Relaxed point defects in Y2BiO2 (I4/mmm)

Each is one defect in a periodic cell, named by the atoms that it adds and removes. Nearby atoms may have rearranged, and its site needn't be the most stable one. Unless it was free, the lattice is the bulk crystal's, which may come from another functional.

One interstitial He atom (Bi10HeO20Y20), relaxed in r2SCAN with the lattice free:
51
Lattice="-7.7566 3.8775 0 -3.8781 -7.7546 0 0 0 13.5332" pbc="T T T"
Bi -4.106 -3.996 0
Bi -7.759 -3.888 0
Bi -11.406 -3.778 0
He -1.938 -1.944 0
Bi -7.648 -0.239 0
Bi -3.986 0.22 0
Y -5.813 -5.824 2.326
Y -9.7 -1.955 2.326
Y -1.939 -1.952 2.348
Y -5.822 -1.946 2.326
Y -5.813 1.922 2.326
O -3.878 -5.828 3.422
O -9.694 -3.892 3.419
O -5.819 -3.887 3.419
O -1.943 -3.883 3.405
O -7.759 -1.952 3.419
O -3.872 -1.946 3.404
O -5.817 -0.012 3.422
O -1.935 -0.018 3.404
O -7.763 1.923 3.404
O -3.876 1.928 3.419
Y -7.757 -3.889 4.523
Y -3.883 -3.889 4.519
Y -7.757 -0.017 4.519
Y -3.878 -0.007 4.519
Y -7.752 3.865 4.519
Bi -5.815 -5.834 6.767
Bi -1.939 -1.951 6.767
Bi -9.698 -1.945 6.767
Bi -5.812 -1.948 6.767
Bi -5.823 1.925 6.767
Y -7.757 -3.889 9.01
Y -3.883 -3.889 9.014
Y -7.757 -0.017 9.014
Y -3.878 -0.007 9.015
Y -7.752 3.865 9.015
O -3.878 -5.828 10.111
O -9.694 -3.892 10.114
O -5.819 -3.887 10.114
O -1.943 -3.883 10.128
O -7.759 -1.952 10.115
O -3.872 -1.946 10.129
O -5.817 -0.012 10.111
O -1.935 -0.018 10.129
O -7.763 1.923 10.129
O -3.876 1.928 10.114
Y -5.813 -5.824 11.207
Y -9.7 -1.955 11.207
Y -1.939 -1.952 11.185
Y -5.822 -1.946 11.207
Y -5.813 1.922 11.207

One interstitial H atom (Bi13HO26Y26), relaxed in r2SCAN with the lattice free:
66
Lattice="9.6949 1.9545 -6.7442 9.6949 1.9545 6.7442 1.9294 -9.7247 6.7442" pbc="T T T"
O 9.682 0.016 -3.485
O 11.623 1.958 -3.447
Y 9.7 -1.905 -2.371
Y 9.677 1.945 -2.383
Y 13.56 1.947 -2.364
Bi 8.102 -3.757 -0.003
Bi 11.557 -3.592 -0.003
Bi 15.277 -0.212 -0.003
Bi 0.105 -0.011 -0.003
Bi 11.773 -0.025 -0.003
Bi 7.913 0.218 -0.003
Bi 3.769 0.402 -0.003
H 17.659 2.965 -0.003
Y 1.936 -1.928 2.149
Y 5.815 -5.824 2.218
Y 5.84 -1.924 2.207
Y 17.415 1.943 2.198
Y 9.691 -5.762 2.258
Y 13.575 -5.768 2.3
Y 17.418 -1.927 2.285
Y 9.7 -1.905 2.364
Y 13.561 -1.912 2.406
Y 9.677 1.945 2.377
Y 13.56 1.947 2.357
O 9.675 -7.764 3.241
O 3.878 -1.925 3.249
O 3.863 -5.819 3.284
O 7.753 -5.812 3.339
O 1.925 -3.87 3.254
O 5.826 -3.868 3.287
O 19.387 -1.918 3.327
O 5.829 0.005 3.344
O 5.809 -7.745 3.368
O 11.617 -5.791 3.364
O 15.503 -5.791 3.369
O 9.692 -3.873 3.411
O 17.448 -3.858 3.398
O 7.733 -1.926 3.387
O 17.428 0.029 3.35
O 11.623 1.958 3.441
O 15.524 1.959 3.393
O 13.558 -3.865 3.454
O 11.62 -1.915 3.483
O 15.52 -1.913 3.45
O 9.682 0.016 3.479
O 13.573 0.03 3.489
Y 3.866 -3.866 4.332
Y 7.767 -7.755 4.431
Y 3.88 -7.722 4.438
Y 7.724 -3.882 4.453
Y 11.61 -3.874 4.541
Y 15.51 -3.87 4.52
Y 19.386 -3.808 4.48
Y 7.72 -0.012 4.54
Y 15.535 0.03 4.53
Y 11.631 0.026 4.589
Bi 9.769 -6.07 6.741
Bi 13.701 -6.082 6.741
Bi 17.013 -5.92 6.741
Bi 5.649 -5.699 6.741
Bi 9.519 -2.21 6.741
Bi 13.689 -1.888 6.741
Y 11.61 -3.874 8.941
Y 7.767 -7.755 9.051
O 11.617 -5.791 10.117
O 9.675 -7.764 10.241

One interstitial F atom (Bi13FO26Y26), relaxed in r2SCAN with the lattice free:
66
Lattice="9.731 1.9462 -6.779 9.731 1.9462 6.779 1.9462 -9.731 6.779" pbc="T T T"
O 9.727 -0.004 -3.494
O 11.681 1.939 -3.42
Y 9.715 -1.94 -2.371
Y 9.72 1.927 -2.371
Y 13.589 1.955 -2.28
Bi 11.757 -7.269 -0.003
Bi 11.639 -3.94 -0.003
Bi 7.622 -3.629 -0.003
Bi 15.489 -0.525 -0.003
Bi 11.409 -0.166 -0.003
Bi 7.784 -0.004 -0.003
Bi 4.159 0.157 -0.003
F 17.515 1.942 -0.003
Y 17.515 1.942 2.189
Y 5.826 -5.832 2.29
Y 9.743 -5.809 2.273
Y 13.633 -5.831 2.29
Y 1.979 -1.963 2.273
Y 13.612 -1.962 2.29
Y 17.502 -1.984 2.273
Y 13.589 1.955 2.273
Y 5.848 -1.936 2.364
Y 9.715 -1.94 2.364
Y 9.72 1.927 2.364
O 9.73 -7.793 3.285
O 17.516 -0.001 3.285
O 15.572 1.941 3.285
O 5.836 -7.79 3.384
O 3.892 -5.843 3.386
O 7.787 -5.838 3.359
O 11.676 -5.841 3.384
O 15.567 -5.843 3.388
O 1.947 -3.896 3.384
O 5.838 -3.899 3.388
O 9.727 -3.902 3.413
O 13.623 -3.897 3.386
O 17.518 -3.892 3.413
O 11.678 -1.95 3.388
O 15.569 -1.952 3.384
O 19.458 -1.955 3.359
O 3.887 -1.948 3.413
O 13.618 -0.001 3.359
O 11.681 1.939 3.413
O 7.785 -1.947 3.487
O 5.841 -0.005 3.487
O 9.727 -0.004 3.487
Y 7.799 -7.799 4.408
Y 15.579 0.011 4.408
Y 3.902 -7.778 4.482
Y 3.881 -3.908 4.482
Y 7.771 -3.931 4.499
Y 11.688 -3.907 4.482
Y 15.557 -3.886 4.482
Y 19.474 -3.863 4.499
Y 11.71 -0.017 4.499
Y 7.784 -0.004 4.583
Bi 9.892 -6.11 6.776
Bi 13.666 -5.88 6.776
Bi 5.875 -5.8 6.776
Bi 16.995 -5.763 6.776
Bi 10.25 -2.031 6.776
Bi 13.579 -1.913 6.776
Y 7.799 -7.799 9.143
Y 11.688 -3.907 9.069
O 11.676 -5.841 10.167
O 9.73 -7.793 10.266

One interstitial B atom (BBi13O26Y26), relaxed in r2SCAN with the lattice free:
66
Lattice="-9.7712 -1.9348 6.7109 1.9632 -9.7187 -6.7108 1.9632 -9.7186 6.7109" pbc="T T T"
O 1.958 -11.623 -3.188
O 0.016 -9.67 -3.243
Y 1.979 -13.611 -2.152
Y -1.973 -9.657 -2.212
Bi 0.004 -15.72 0.008
Bi -4.064 -11.86 0.008
Bi -0.264 -11.819 0.008
Bi -7.638 -11.448 0.008
B 0.141 -9.659 0.008
Bi -3.836 -7.582 0.008
Bi -0.262 -7.497 0.008
Bi -0.001 -3.613 0.008
Y 1.979 -13.611 2.168
Y -1.973 -9.657 2.228
Y -5.85 -5.805 2.206
Y -1.937 -17.451 2.262
Y 1.981 -17.482 2.311
Y -2.013 -13.599 2.253
Y -5.874 -13.553 2.42
Y -5.864 -9.699 2.362
Y -1.968 -5.748 2.35
Y -1.936 -1.896 2.411
O 0.009 -13.564 3.232
O 1.958 -11.623 3.204
O -1.925 -19.398 3.346
O -1.956 -11.625 3.287
O 0.016 -9.67 3.259
O -5.852 -7.714 3.348
O -7.82 -5.798 3.263
O -5.853 -3.856 3.292
O 0.017 -17.457 3.372
O -3.889 -17.433 3.378
O -1.96 -15.506 3.363
O 1.972 -15.509 3.351
O -3.89 -13.575 3.434
O -3.888 -9.679 3.38
O -1.946 -7.738 3.354
O -3.924 -5.787 3.364
O 0.009 -5.79 3.375
O -3.919 -1.906 3.439
O -5.856 -15.517 3.463
O -5.84 -11.611 3.497
O -7.817 -9.681 3.459
O -1.954 -3.845 3.494
Y 0.027 -11.615 4.315
Y -7.837 -3.834 4.306
Y -3.901 -19.418 4.365
Y -0.004 -15.466 4.376
Y 0.018 -7.763 4.415
Y -7.795 -7.687 4.428
Y -3.887 -15.523 4.52
Y -3.85 -11.615 4.497
Y -3.9 -7.732 4.464
Y -3.976 -3.88 4.473
Y -7.792 -11.599 4.607
Bi -5.702 -17.859 6.719
Bi -5.758 -13.685 6.719
Bi -1.607 -13.313 6.719
Bi -1.806 -9.967 6.719
Bi -5.895 -9.223 6.719
Bi -6.098 -5.735 6.719
Y -7.792 -11.599 8.831
Y -3.85 -11.615 8.941
Y -7.795 -7.687 9.01
O -5.84 -11.611 9.94
O -7.817 -9.681 9.978

One interstitial C atom (Bi13CO26Y26, net moment 1 μB), relaxed in r2SCAN with the lattice free:
66
Lattice="9.7018 1.9547 -6.7385 9.7018 1.9547 6.7385 1.9327 -9.7352 6.7385" pbc="T T T"
O 11.631 1.955 -3.424
O 9.709 0.01 -3.314
Y 13.605 1.963 -2.398
Y 9.718 -1.899 -2.105
Bi 7.62 -3.986 -0.028
Bi 12.098 -3.814 -0.028
C 9.747 -0.396 -0.028
Bi 15.72 -0.008 -0.028
Bi 3.736 0.051 -0.028
Bi 7.591 0.3 -0.028
Bi 11.9 0.292 -0.028
Bi 19.114 3.76 -0.028
Y 9.718 -1.899 2.05
Y 5.795 -1.931 2.118
Y 9.696 -5.875 2.185
Y 5.797 -5.84 2.187
Y 13.579 -5.824 2.224
Y 1.91 -1.958 2.261
Y 13.622 -1.924 2.288
Y 13.605 1.963 2.343
Y 17.475 -1.9 2.423
Y 17.463 1.943 2.373
O 5.809 -3.873 3.227
O 9.704 -3.889 3.172
O 7.765 -1.92 3.173
O 11.626 -1.913 3.247
O 5.819 0.01 3.235
O 5.812 -7.762 3.344
O 3.89 -5.837 3.331
O 7.746 -5.841 3.266
O 11.631 -5.85 3.308
O 15.513 -5.807 3.338
O 3.885 -1.942 3.277
O 9.709 0.01 3.258
O 9.69 -7.765 3.39
O 1.924 -3.868 3.435
O 13.592 -3.883 3.352
O 17.448 -3.886 3.417
O 13.586 0.013 3.406
O 11.631 1.955 3.369
O 15.521 1.965 3.448
O 15.511 -1.918 3.456
O 19.406 -1.935 3.511
O 17.467 0.034 3.51
Y 7.773 -3.854 4.26
Y 11.599 -3.87 4.317
Y 7.761 -0.011 4.309
Y 7.731 -7.724 4.444
Y 3.92 -3.879 4.394
Y 11.612 -0.004 4.422
Y 3.877 -7.778 4.459
Y 11.65 -7.766 4.46
Y 15.499 -3.886 4.496
Y 19.397 -3.92 4.498
Y 15.497 0.024 4.565
Bi 17.674 -6.169 6.711
Bi 13.675 -5.997 6.711
Bi 5.863 -5.561 6.711
Bi 9.52 -5.637 6.711
Bi 9.809 -2.177 6.711
Bi 13.187 -2.147 6.711
Y 11.65 -7.766 8.961
Y 7.731 -7.724 8.977
Y 11.599 -3.87 9.104
O 9.69 -7.765 10.031
O 11.631 -5.85 10.113

One interstitial S atom (Bi13O26SY26), relaxed in r2SCAN with the lattice free:
66
Lattice="-9.8097 -1.9352 6.7959 1.9576 -9.6546 -6.796 1.9576 -9.6547 6.7959" pbc="T T T"
O 1.952 -11.578 -3.297
O 0.001 -9.647 -3.298
Y -1.996 -9.63 -2.278
Y 1.947 -13.52 -2.214
Bi -0.04 -15.7 -0.016
Bi -4.136 -11.835 -0.016
Bi -0.911 -11.651 -0.016
S 1.955 -11.578 -0.016
Bi -3.925 -7.713 -0.016
Bi 0.009 -7.502 -0.016
Bi 0.076 -3.59 -0.016
Bi -0.086 -0.261 -0.016
Y 1.947 -13.52 2.183
Y -1.996 -9.63 2.246
Y -5.866 -5.805 2.246
Y -1.974 -17.373 2.328
Y 1.953 -17.394 2.328
Y -2.001 -13.53 2.309
Y -5.92 -9.665 2.295
Y -1.942 -5.772 2.297
Y -5.914 -13.52 2.387
Y -1.949 -1.917 2.387
O 0.009 -13.515 3.3
O 1.952 -11.578 3.266
O -3.945 -9.639 3.332
O 0.001 -9.647 3.266
O -7.864 -5.789 3.265
O -3.917 -5.797 3.333
O -1.988 -19.294 3.433
O -3.943 -17.379 3.396
O -0.004 -17.367 3.395
O -1.96 -15.452 3.431
O 1.952 -15.43 3.36
O -3.927 -13.524 3.383
O -1.977 -11.567 3.38
O -7.858 -9.661 3.401
O -5.9 -7.724 3.368
O -1.962 -7.712 3.37
O -0.005 -5.775 3.404
O -5.885 -3.869 3.382
O -3.935 -1.912 3.385
O -5.906 -15.443 3.499
O -5.914 -11.576 3.465
O -1.949 -3.86 3.465
Y 0.009 -11.572 4.377
Y -7.859 -7.697 4.433
Y -3.932 -7.718 4.437
Y -0.005 -7.739 4.437
Y -7.872 -3.865 4.377
Y -3.963 -19.32 4.469
Y -3.908 -15.46 4.518
Y 0.016 -15.426 4.467
Y -3.904 -11.56 4.453
Y -3.958 -3.876 4.455
Y -7.854 -11.57 4.58
Bi -5.912 -17.59 6.78
Bi -4.99 -13.439 6.78
Bi -1.765 -13.256 6.78
Bi -1.925 -9.659 6.78
Bi -5.871 -9.387 6.78
Bi -5.941 -5.785 6.78
Y -7.854 -11.57 8.98
Y -3.904 -11.56 9.107
Y -7.859 -7.697 9.127
O -5.914 -11.576 10.096
O -7.858 -9.661 10.16

One interstitial N atom (Bi13NO26Y26), relaxed in r2SCAN with the lattice free:
66
Lattice="9.7293 1.9299 -6.7827 9.7293 1.9299 6.7827 1.9544 -9.6922 6.7827" pbc="T T T"
O 9.76 0.005 -3.492
O 11.688 1.94 -3.496
Y 9.75 -1.916 -2.368
Y 9.74 1.931 -2.409
Y 13.611 1.932 -2.384
Bi 11.651 -3.833 0.005
Bi 8.063 -3.717 0.005
Bi 15.414 -0.315 0.005
Bi 4.079 0.018 0.005
Bi 8.062 0.194 0.005
Bi 11.518 0.199 0.005
N 18.053 1.897 0.005
Y 13.637 -5.799 2.236
Y 1.973 -1.944 2.202
Y 17.512 1.93 2.205
Y 5.855 -5.826 2.33
Y 9.733 -5.784 2.297
Y 5.875 -1.93 2.285
Y 17.519 -1.937 2.283
Y 9.75 -1.916 2.378
Y 13.631 -1.929 2.351
Y 9.74 1.931 2.418
Y 13.611 1.932 2.394
O 9.725 -7.738 3.349
O 15.579 -5.813 3.319
O 3.901 -1.943 3.317
O 3.906 -5.824 3.411
O 7.797 -5.805 3.413
O 11.7 -5.8 3.352
O 1.968 -3.861 3.354
O 5.858 -3.866 3.368
O 9.748 -3.869 3.442
O 13.635 -3.894 3.381
O 17.526 -3.875 3.38
O 7.793 -1.939 3.421
O 11.698 -1.931 3.439
O 15.588 -1.936 3.424
O 19.478 -1.94 3.35
O 5.839 -0.007 3.388
O 17.523 -0.009 3.372
O 15.568 1.923 3.405
O 5.849 -7.742 3.473
O 9.76 0.005 3.502
O 13.631 -0.013 3.475
O 11.688 1.94 3.506
Y 3.902 -3.859 4.442
Y 7.828 -7.759 4.493
Y 7.789 -3.867 4.51
Y 11.705 -3.893 4.486
Y 15.584 -3.896 4.463
Y 19.462 -3.854 4.496
Y 15.604 0 4.508
Y 3.908 -7.729 4.557
Y 7.783 0 4.588
Y 11.702 -0.014 4.591
Bi 9.843 -5.95 6.788
Bi 13.758 -5.875 6.788
Bi 17.059 -5.899 6.788
Bi 21.131 -5.696 6.788
Bi 5.673 -5.599 6.788
Bi 13.696 -2.286 6.788
Bi 9.829 -1.854 6.788
Y 7.828 -7.759 9.082
Y 11.705 -3.893 9.089
O 9.725 -7.738 10.226
O 11.7 -5.8 10.223

One interstitial Zn atom (Bi13O26Y26Zn), relaxed in r2SCAN with the lattice free:
66
Lattice="-9.7919 -1.9139 6.7866 1.9858 -9.7053 -6.7867 1.9858 -9.7053 6.7866" pbc="T T T"
O 2.016 -11.681 -3.375
O 0.01 -9.663 -3.312
Y 2.026 -13.604 -2.221
Y -1.938 -9.66 -2.162
Bi -0.121 -15.642 -0.007
Bi -4.039 -11.723 -0.007
Bi 0.082 -11.419 -0.007
Bi 0.309 -8.039 -0.007
Bi -3.742 -7.395 -0.007
Bi 0.74 -4.612 -0.007
Zn -1.138 -2.931 -0.007
Y -5.816 -9.715 2.119
Y -1.938 -9.66 2.149
Y 1.98 -17.499 2.249
Y -1.948 -13.636 2.203
Y 2.026 -13.604 2.207
Y -5.836 -5.797 2.212
Y -5.837 -13.625 2.279
Y -1.913 -5.803 2.33
Y -1.907 -17.48 2.406
Y -2.023 -1.903 2.538
O -1.965 -11.638 3.208
O -7.776 -9.739 3.223
O -3.891 -9.692 3.242
O -5.815 -7.77 3.236
O 2.016 -15.549 3.323
O -3.875 -13.616 3.347
O 0.044 -13.603 3.276
O -5.834 -11.644 3.27
O 0.01 -9.663 3.299
O -7.797 -5.818 3.306
O -3.893 -5.799 3.342
O 0.066 -17.467 3.421
O -1.907 -15.504 3.432
O 2.016 -11.681 3.361
O -1.92 -7.762 3.352
O -5.861 -3.911 3.426
O -1.905 -19.397 3.532
O -3.83 -17.476 3.537
O -5.811 -15.523 3.467
O 0.03 -5.844 3.45
O -1.942 -3.898 3.498
O -3.95 -1.933 3.565
Y -0.037 -11.608 4.236
Y -3.888 -11.626 4.337
Y -7.752 -7.81 4.275
Y 0.072 -15.508 4.444
Y -7.743 -11.618 4.436
Y -3.892 -7.775 4.367
Y -0.005 -7.794 4.524
Y -7.823 -3.92 4.494
Y -3.85 -15.502 4.562
Y -3.934 -3.931 4.571
Y -3.831 -19.421 4.654
Bi -5.969 -17.422 6.78
Bi -5.745 -13.311 6.78
Bi -1.843 -13.269 6.78
Bi 1.65 -9.995 6.78
Bi -5.653 -9.873 6.78
Bi -2.078 -9.889 6.78
Bi -5.5 -6.128 6.78
Y -7.743 -11.618 9.124
Y -3.888 -11.626 9.223
Y -7.752 -7.81 9.285
O -5.834 -11.644 10.29
O -7.776 -9.739 10.337

One interstitial Cu atom (Bi13CuO26Y26), relaxed in r2SCAN with the lattice free:
66
Lattice="-9.7533 -1.956 6.7769 1.9394 -9.7238 -6.7769 1.9394 -9.7238 6.7768" pbc="T T T"
O 1.956 -11.664 -3.27
O 0.007 -9.715 -3.277
Y 1.943 -13.686 -2.299
Y -1.974 -9.705 -2.244
Bi 0.116 -15.885 -0.032
Bi -4.238 -11.922 -0.032
Bi -0.364 -11.879 -0.032
Cu 2.116 -11.753 -0.032
Bi -4.186 -7.847 -0.032
Bi -0.194 -7.651 -0.032
Bi -0.149 -3.568 -0.032
Y 1.943 -13.686 2.235
Y -1.974 -9.705 2.18
Y -1.955 -5.825 2.244
Y -1.942 -17.513 2.261
Y -1.997 -13.641 2.251
Y -5.86 -9.738 2.326
Y -5.838 -5.884 2.263
Y 1.946 -17.519 2.369
Y -5.871 -13.612 2.377
Y -1.924 -1.933 2.414
O 1.956 -11.664 3.206
O 0.007 -9.715 3.213
O -3.912 -17.515 3.31
O -0.003 -13.639 3.282
O -1.962 -11.662 3.296
O -3.883 -9.725 3.345
O -1.96 -7.787 3.301
O -7.806 -5.868 3.317
O 0.008 -5.836 3.303
O -5.834 -3.898 3.315
O -1.943 -19.448 3.368
O -0.02 -17.511 3.412
O -5.867 -15.592 3.396
O -1.959 -15.571 3.361
O 1.948 -15.56 3.41
O -3.895 -13.622 3.398
O -7.794 -9.73 3.438
O -5.851 -7.791 3.403
O -3.898 -5.847 3.351
O -1.943 -3.915 3.431
O -3.902 -1.938 3.417
O -5.855 -11.666 3.461
Y 0.016 -11.657 4.299
Y 0.007 -7.795 4.344
Y -7.81 -3.889 4.335
Y -3.921 -19.462 4.387
Y -3.899 -15.608 4.45
Y -0.015 -15.549 4.469
Y -3.86 -11.652 4.456
Y -7.786 -7.776 4.507
Y -3.881 -7.789 4.452
Y -3.936 -3.917 4.462
Y -7.792 -11.632 4.569
Bi -5.705 -17.772 6.745
Bi -5.173 -13.585 6.745
Bi -1.492 -13.427 6.745
Bi 1.874 -9.809 6.745
Bi -1.634 -9.571 6.745
Bi -5.741 -9.466 6.745
Bi -6.007 -5.707 6.745
Y -7.792 -11.632 8.92
Y -3.86 -11.652 9.034
Y -7.786 -7.776 8.983
O -5.855 -11.666 10.029
O -7.794 -9.73 10.052
